Relaxed surfaces of Au6CuGa2 (P-62m)

Miller indices refer to the conventional cell with roughly a = 7.7 Å, c = 2.9 Å. A slab's termination, or an adsorbate's site, needn't be the most stable one. Unless it was free, the lattice is the bulk crystal's, which may come from another functional.

A (10-11) slab (18 Au, 3 Cu and 6 Ga atoms), relaxed in r2SCAN with the first 9 atoms held:
27
Lattice="7.3527 0 0 3.6763 7.1115 0 0 0 22.266" pbc="T T F"
Au 5.036 5.002 9.945
Au 2.149 0.705 10.314
Au 8.713 3.519 10.683
Au 9.954 6.15 11.143
Ga 7.353 5.916 11.259
Au 4.632 1.41 11.732
Cu 7.353 1.41 11.732
Ga 3.676 4.016 12.204
Au 6.278 3.782 12.321
Au 5.456 3.902 7.412
Ga 7.823 4.678 7.408
Au 6.043 6.684 7.678
Ga 3.741 1.989 8.046
Au 1.171 2.224 8.043
Au 2.871 4.531 8.25
Au 8.741 6.943 8.22
Cu 3.782 7.061 8.911
Au 6.124 2.165 9.518
Au 5.035 6.469 12.832
Au 2.269 1.956 13.212
Au 8.923 4.574 13.951
Au 6.239 0.138 14.052
Cu 7.35 2.46 14.268
Ga 3.695 0.16 14.535
Au 4.763 2.587 14.655
Au 6.379 4.959 14.938
Ga 3.85 5.109 14.967

A (10-11) slab (18 Au, 3 Cu and 6 Ga atoms), relaxed in r2SCAN with the first 13 atoms held:
27
Lattice="7.3527 0 0 3.6763 7.1115 0 0 0 22.266" pbc="T T F"
Au 5.456 3.902 6.162
Ga 7.823 4.678 6.158
Au 6.043 6.684 6.428
Ga 3.741 1.989 6.796
Au 1.171 2.224 6.793
Au 2.871 4.531 7
Au 8.741 6.943 6.97
Cu 3.782 7.061 7.661
Au 6.124 2.165 8.268
Au 5.036 5.002 8.695
Au 2.149 0.705 9.064
Au 8.713 3.519 9.433
Au 9.954 6.15 9.893
Ga 7.392 5.859 9.811
Au 4.586 1.223 10.419
Cu 7.365 1.365 10.543
Ga 3.62 3.74 10.63
Au 6.231 3.698 10.812
Au 5.058 6.367 11.496
Au 2.265 1.849 12
Au 8.926 4.504 12.527
Au 6.284 0.041 12.754
Cu 7.31 2.416 12.892
Ga 3.744 0.01 13.14
Au 4.755 2.469 13.315
Au 6.379 4.823 13.501
Ga 3.85 4.942 13.526

A (10-11) slab (18 Au, 3 Cu and 6 Ga atoms), relaxed in r2SCAN with the first 15 atoms held:
27
Lattice="7.3527 0 0 3.6763 7.1115 0 0 0 22.266" pbc="T T F"
Ga 3.85 5.109 6.049
Au 6.379 4.959 6.078
Au 4.763 2.587 6.361
Ga 3.695 0.16 6.481
Cu 7.35 2.46 6.748
Au 6.239 0.138 6.964
Au 8.923 4.574 7.065
Au 2.269 1.956 7.804
Au 5.035 6.469 8.184
Au 6.278 3.782 8.695
Ga 3.676 4.016 8.812
Au 4.632 1.41 9.284
Cu 7.353 1.41 9.284
Ga 7.353 5.916 9.757
Au 9.954 6.15 9.873
Au 8.705 3.62 10.176
Au 2.289 0.942 10.607
Au 5.112 5.13 10.88
Au 6.166 2.29 11.445
Cu 0.215 0.109 11.952
Au 2.968 4.685 12.653
Au 5.207 0.003 12.822
Ga 3.815 2.15 12.849
Au 8.585 2.406 12.884
Au 6.147 6.852 13.181
Au 5.553 4.101 13.466
Ga 7.925 4.855 13.531

A (10-11) slab with H added as an adsorbate (18 Au, 3 Cu, 6 Ga and 1 H atoms), relaxed in r2SCAN with the first 15 atoms held:
28
Lattice="7.3527 0 0 3.6763 7.1115 0 0 0 22.266" pbc="T T F"
Ga 3.85 5.109 6.049
Au 6.379 4.959 6.078
Au 4.763 2.587 6.361
Ga 3.695 0.16 6.481
Cu 7.35 2.46 6.748
Au 6.239 0.138 6.964
Au 8.923 4.574 7.065
Au 2.269 1.956 7.804
Au 5.035 6.469 8.184
Au 6.278 3.782 8.695
Ga 3.676 4.016 8.812
Au 4.632 1.41 9.284
Cu 7.353 1.41 9.284
Ga 7.353 5.916 9.757
Au 9.954 6.15 9.873
Au 8.681 3.587 10.215
Au 2.274 0.954 10.649
Au 5.091 5.19 10.875
Au 6.216 2.371 11.415
Cu 0.142 0.11 12.089
Au 8.609 7.071 12.305
Au 2.83 4.682 12.539
Ga 3.735 2.195 12.632
Au 8.497 2.446 13.1
Au 5.392 4.102 13.444
Ga 7.785 4.885 13.436
Au 6.073 6.85 13.396
H 0.904 0.725 13.722

A (10-11) slab with H added as an adsorbate (18 Au, 3 Cu, 6 Ga and 1 H atoms), relaxed in r2SCAN with the first 13 atoms held:
28
Lattice="7.3527 0 0 3.6763 7.1115 0 0 0 22.266" pbc="T T F"
Au 5.456 3.902 6.162
Ga 7.823 4.678 6.158
Au 6.043 6.684 6.428
Ga 3.741 1.989 6.796
Au 1.171 2.224 6.793
Au 2.871 4.531 7
Au 8.741 6.943 6.97
Cu 3.782 7.061 7.661
Au 6.124 2.165 8.268
Au 5.036 5.002 8.695
Au 2.149 0.705 9.064
Au 8.713 3.519 9.433
Au 9.954 6.15 9.893
Ga 7.378 5.87 9.911
Au 4.579 1.232 10.428
Ga 3.639 3.679 10.541
Cu 7.388 1.362 10.591
Au 6.226 3.681 10.806
Au 5.059 6.354 11.541
Au 2.242 1.869 12.081
Au 8.763 4.535 12.385
Au 6.213 0.025 12.716
Cu 7.241 2.394 12.937
Ga 7.355 7.088 13.232
Au 4.614 2.39 13.448
Ga 3.7 4.886 13.381
Au 6.278 4.83 13.568
H 6.152 3.047 14.188

A (10-11) slab with H added as an adsorbate (18 Au, 3 Cu, 6 Ga and 1 H atoms), relaxed in r2SCAN with the first 15 atoms held:
28
Lattice="7.3527 0 0 3.6763 7.1115 0 0 0 22.266" pbc="T T F"
Ga 3.85 5.109 6.049
Au 6.379 4.959 6.078
Au 4.763 2.587 6.361
Ga 3.695 0.16 6.481
Cu 7.35 2.46 6.748
Au 6.239 0.138 6.964
Au 8.923 4.574 7.065
Au 2.269 1.956 7.804
Au 5.035 6.469 8.184
Au 6.278 3.782 8.695
Ga 3.676 4.016 8.812
Au 4.632 1.41 9.284
Cu 7.353 1.41 9.284
Ga 7.353 5.916 9.757
Au 9.954 6.15 9.873
Au 8.711 3.594 10.14
Au 2.25 0.874 10.544
Au 5.256 5.018 11.102
Au 6.161 2.364 11.487
Cu 0.188 0.103 11.93
Au 2.888 4.704 12.535
Au 8.771 7.108 12.576
Au 1.279 2.379 12.82
Ga 3.867 2.215 12.975
Au 6.112 6.909 13.192
Ga 7.761 4.785 13.301
Au 5.358 4.168 13.785
H 5.5 3.848 15.347

A (10-11) slab (18 Au, 3 Cu and 6 Ga atoms), relaxed in r2SCAN with the first 15 atoms held:
27
Lattice="7.3527 0 0 3.6763 7.1115 0 0 0 22.266" pbc="T T F"
Ga 3.85 5.109 6.049
Au 6.379 4.959 6.078
Au 4.763 2.587 6.361
Ga 3.695 0.16 6.481
Cu 7.35 2.46 6.748
Au 6.239 0.138 6.964
Au 8.923 4.574 7.065
Au 2.269 1.956 7.804
Au 5.035 6.469 8.184
Au 6.278 3.782 8.695
Ga 3.676 4.016 8.812
Au 4.632 1.41 9.284
Cu 7.353 1.41 9.284
Ga 7.353 5.916 9.757
Au 9.954 6.15 9.873
Au 8.695 3.624 10.174
Au 2.286 0.946 10.615
Au 5.104 5.106 10.877
Au 6.148 2.245 11.45
Cu 0.213 0.08 11.972
Ga 3.769 2.113 12.732
Au 2.981 4.668 12.664
Au 8.547 2.416 12.869
Au 8.894 7.106 12.88
Au 6.154 6.828 13.173
Au 5.578 4.084 13.439
Ga 7.946 4.847 13.568

A (10-11) slab with CO added as an adsorbate (18 Au, 1 C, 3 Cu, 6 Ga and 1 O atoms), relaxed in r2SCAN with the first 13 atoms held:
29
Lattice="7.3527 0 0 3.6763 7.1115 0 0 0 22.266" pbc="T T F"
Au 5.456 3.902 6.162
Ga 7.823 4.678 6.158
Au 6.043 6.684 6.428
Ga 3.741 1.989 6.796
Au 1.171 2.224 6.793
Au 2.871 4.531 7
Au 8.741 6.943 6.97
Cu 3.782 7.061 7.661
Au 6.124 2.165 8.268
Au 5.036 5.002 8.695
Au 2.149 0.705 9.064
Au 8.713 3.519 9.433
Au 9.954 6.15 9.893
Ga 7.383 5.859 9.835
Au 4.569 1.235 10.391
Cu 7.301 1.415 10.561
Ga 3.671 3.756 10.567
Au 6.275 3.742 10.932
Au 4.974 6.454 11.49
Au 2.187 1.969 11.898
Au 8.775 4.65 12.416
Au 6.165 0.146 12.719
Cu 7.279 2.53 13.142
Ga 3.645 0.184 13.183
Au 4.633 2.632 13.195
Ga 3.703 5.037 13.47
Au 6.25 5.023 13.523
C 7.797 2.058 14.853
O 8.106 1.759 15.904

A (10-11) slab with CO added as an adsorbate (18 Au, 1 C, 3 Cu, 6 Ga and 1 O atoms), relaxed in r2SCAN with the first 15 atoms held:
29
Lattice="7.3527 0 0 3.6763 7.1115 0 0 0 22.266" pbc="T T F"
Ga 3.85 5.109 6.049
Au 6.379 4.959 6.078
Au 4.763 2.587 6.361
Ga 3.695 0.16 6.481
Cu 7.35 2.46 6.748
Au 6.239 0.138 6.964
Au 8.923 4.574 7.065
Au 2.269 1.956 7.804
Au 5.035 6.469 8.184
Au 6.278 3.782 8.695
Ga 3.676 4.016 8.812
Au 4.632 1.41 9.284
Cu 7.353 1.41 9.284
Ga 7.353 5.916 9.757
Au 9.954 6.15 9.873
Au 8.691 3.609 10.152
Au 2.262 0.893 10.56
Au 5.224 4.915 11.062
Au 6.128 2.23 11.513
Cu 3.895 7.106 11.933
Ga 3.74 2 12.642
Au 2.933 4.562 12.553
Au 8.901 7.011 12.846
Au 1.194 2.29 12.864
Au 6.159 6.722 13.114
Ga 7.867 4.726 13.367
Au 5.471 3.902 13.718
C 5.09 3.673 15.645
O 4.979 3.611 16.774
